Relaxed structures: P-3m1 ZrS2(0001) on P42/mnm SnO2(100)

5 cells of ZrS2(0001) on 4 of SnO2(100), with [1-100] along [001]; the film is strained by +3.4% and +0.6% in the plane and −1.1% along its normal. The learned potential PET-MAD placed the film on the substrate, for up to three pairs of terminations. DFT then relaxed up to 6 Å on each side of the interface, with the rest of the substrate held and the rest of the film rigid, and the same atoms of each slab alone.

The interface (64 O, 40 S, 32 Sn and 20 Zr atoms), relaxed in r2SCAN+rVV10:
156
Lattice="-6.4097 0 0 -3.2048 -9.5039 0 0 0 56" pbc="T T F"
O -6.411 -7.779 7.304
O -3.206 -7.779 7.304
O -6.411 -3.027 7.304
O -3.206 -3.027 7.304
Sn -8.013 -7.183 8.338
Sn -4.808 -7.183 8.338
Sn -4.808 -2.431 8.338
Sn -1.603 -2.431 8.338
O -6.41 -6.079 9.198
O -3.205 -6.079 9.198
O -6.41 -1.327 9.198
O -3.205 -1.327 9.198
O -8.013 -8.531 9.855
O -4.809 -8.531 9.855
O -4.809 -3.779 9.855
O -1.604 -3.779 9.855
Sn -6.411 -9.499 10.74
Sn -3.206 -9.499 10.74
Sn -6.411 -4.747 10.74
Sn -3.206 -4.747 10.74
O -8.013 -5.681 11.648
O -4.809 -5.681 11.648
O -4.809 -0.93 11.648
O -1.604 -0.93 11.648
O -6.41 -8.053 12.199
O -3.205 -8.053 12.199
O -6.41 -3.301 12.199
O -3.205 -3.301 12.199
Sn -8.012 -7.128 13.112
Sn -4.807 -7.128 13.112
Sn -4.807 -2.376 13.112
Sn -1.602 -2.376 13.112
O -6.41 -6.204 14.036
O -3.205 -6.204 14.036
O -6.41 -1.452 14.036
O -3.205 -1.452 14.036
O -8.012 -8.58 14.565
O -4.807 -8.58 14.565
O -4.807 -3.828 14.565
O -1.602 -3.828 14.565
Sn -6.41 -4.752 15.488
Sn -3.205 -4.752 15.488
Sn -3.205 0 15.488
Sn 0 0 15.488
O -8.012 -5.676 16.412
O -4.807 -5.676 16.412
O -4.807 -0.923 16.412
O -1.602 -0.923 16.412
O -6.41 -8.052 16.941
O -3.205 -8.052 16.941
O -6.41 -3.3 16.941
O -3.205 -3.3 16.941
Sn -8.012 -7.128 17.864
Sn -4.807 -7.128 17.864
Sn -4.807 -2.376 17.864
Sn -1.602 -2.376 17.864
O -6.41 -6.204 18.788
O -3.205 -6.204 18.788
O -6.41 -1.452 18.788
O -3.205 -1.452 18.788
O -8.012 -8.58 19.317
O -4.807 -8.58 19.317
O -4.807 -3.828 19.317
O -1.602 -3.828 19.317
Sn -6.41 -4.752 20.24
Sn -3.205 -4.752 20.24
Sn -3.205 0 20.24
Sn 0 0 20.24
O -8.012 -5.683 21.148
O -4.806 -5.683 21.148
O -4.807 -0.931 21.149
O -1.602 -0.931 21.148
O -6.409 -8.066 21.709
O -3.204 -8.067 21.711
O -6.409 -3.316 21.71
O -3.204 -3.314 21.71
Sn -8.012 -7.122 22.61
Sn -4.806 -7.123 22.61
Sn -4.807 -2.371 22.611
Sn -1.601 -2.371 22.61
O -6.408 -6.144 23.48
O -3.204 -6.144 23.486
O -6.409 -1.391 23.481
O -3.204 -1.394 23.487
O -8.008 -8.441 24.166
O -4.808 -8.442 24.166
O -4.806 -3.69 24.168
O -1.6 -3.688 24.168
Sn -6.407 -4.812 24.998
Sn -3.202 -4.808 25.01
Sn -6.408 -0.054 25
Sn -3.203 -0.062 25.008
O -8.007 -5.457 26.01
O -4.807 -5.454 26.014
O -4.811 -0.703 26.012
O -1.595 -0.7 26.015
S -3.183 -7.695 28.524
S -3.19 -3.861 28.534
S -6.431 -5.791 28.598
S -6.407 -2 28.557
S -3.215 -0.058 28.591
Zr -4.256 -5.786 29.915
Zr -1.048 -0.084 29.945
Zr -7.459 -7.678 30.008
Zr -7.454 -3.88 29.988
Zr -4.259 -1.978 29.961
S -5.289 -7.679 31.362
S -2.141 -5.776 31.378
S -5.297 -3.888 31.362
S -2.113 -1.976 31.37
S -5.33 -0.086 31.38
S -3.151 -7.683 34.357
S -6.356 -5.782 34.357
S -3.151 -3.881 34.357
S -6.356 -1.98 34.357
S -3.151 -0.079 34.357
Zr -7.412 -7.681 35.766
Zr -4.208 -5.781 35.766
Zr -7.412 -3.88 35.766
Zr -4.208 -1.979 35.766
Zr -1.003 -0.078 35.766
S -5.267 -7.682 37.175
S -2.062 -5.781 37.175
S -5.267 -3.881 37.175
S -2.062 -1.98 37.175
S -5.267 -0.079 37.175
S -3.151 -7.683 40.151
S -6.356 -5.782 40.151
S -3.151 -3.881 40.151
S -6.356 -1.98 40.151
S -3.151 -0.079 40.151
Zr -7.412 -7.681 41.56
Zr -4.208 -5.781 41.56
Zr -7.412 -3.88 41.56
Zr -4.208 -1.979 41.56
Zr -1.003 -0.078 41.56
S -5.267 -7.682 42.969
S -2.062 -5.781 42.969
S -5.267 -3.881 42.969
S -2.062 -1.98 42.969
S -5.267 -0.079 42.969
S -3.12 -7.676 45.903
S -6.325 -5.775 45.903
S -3.12 -3.874 45.903
S -6.325 -1.974 45.903
S -3.12 -0.073 45.903
Zr -7.384 -7.683 47.309
Zr -4.179 -5.782 47.309
Zr -7.384 -3.881 47.309
Zr -4.179 -1.98 47.309
Zr -0.974 -0.08 47.309
S -5.232 -7.676 48.713
S -2.027 -5.775 48.713
S -5.232 -3.874 48.713
S -2.027 -1.973 48.713
S -5.232 -0.072 48.713

The strained slab of P-3m1 ZrS2(0001) alone (40 S and 20 Zr atoms), relaxed in r2SCAN+rVV10:
60
Lattice="-6.4097 0 0 -3.2048 -9.5039 0 0 0 33.6" pbc="T T F"
S -3.192 -7.684 6.753
S -6.397 -5.783 6.753
S -3.192 -3.882 6.753
S -6.397 -1.982 6.753
S -3.192 -0.081 6.753
Zr -7.45 -7.687 8.158
Zr -4.245 -5.786 8.158
Zr -7.449 -3.886 8.158
Zr -4.245 -1.985 8.158
Zr -1.04 -0.084 8.158
S -5.305 -7.684 9.563
S -2.1 -5.783 9.563
S -5.305 -3.882 9.563
S -2.1 -1.981 9.563
S -5.305 -0.081 9.563
S -3.15 -7.684 12.491
S -6.355 -5.783 12.491
S -3.15 -3.883 12.491
S -6.355 -1.982 12.491
S -3.15 -0.081 12.491
Zr -7.412 -7.683 13.9
Zr -4.207 -5.782 13.9
Zr -7.412 -3.882 13.9
Zr -4.207 -1.981 13.9
Zr -1.002 -0.08 13.9
S -5.266 -7.684 15.309
S -2.061 -5.783 15.309
S -5.266 -3.882 15.309
S -2.061 -1.981 15.309
S -5.266 -0.081 15.309
S -3.15 -7.684 18.286
S -6.355 -5.783 18.286
S -3.15 -3.883 18.286
S -6.355 -1.982 18.286
S -3.15 -0.081 18.286
Zr -7.412 -7.683 19.695
Zr -4.207 -5.782 19.695
Zr -7.412 -3.882 19.695
Zr -4.207 -1.981 19.695
Zr -1.002 -0.08 19.695
S -5.266 -7.684 21.103
S -2.061 -5.783 21.103
S -5.266 -3.882 21.103
S -2.061 -1.981 21.103
S -5.266 -0.081 21.103
S -3.119 -7.678 24.037
S -6.324 -5.777 24.037
S -3.119 -3.876 24.037
S -6.324 -1.975 24.037
S -3.119 -0.075 24.037
Zr -7.383 -7.684 25.443
Zr -4.178 -5.783 25.443
Zr -7.383 -3.883 25.443
Zr -4.178 -1.982 25.443
Zr -0.973 -0.081 25.443
S -5.231 -7.677 26.847
S -2.026 -5.777 26.847
S -5.231 -3.876 26.847
S -2.026 -1.975 26.847
S -5.231 -0.074 26.847
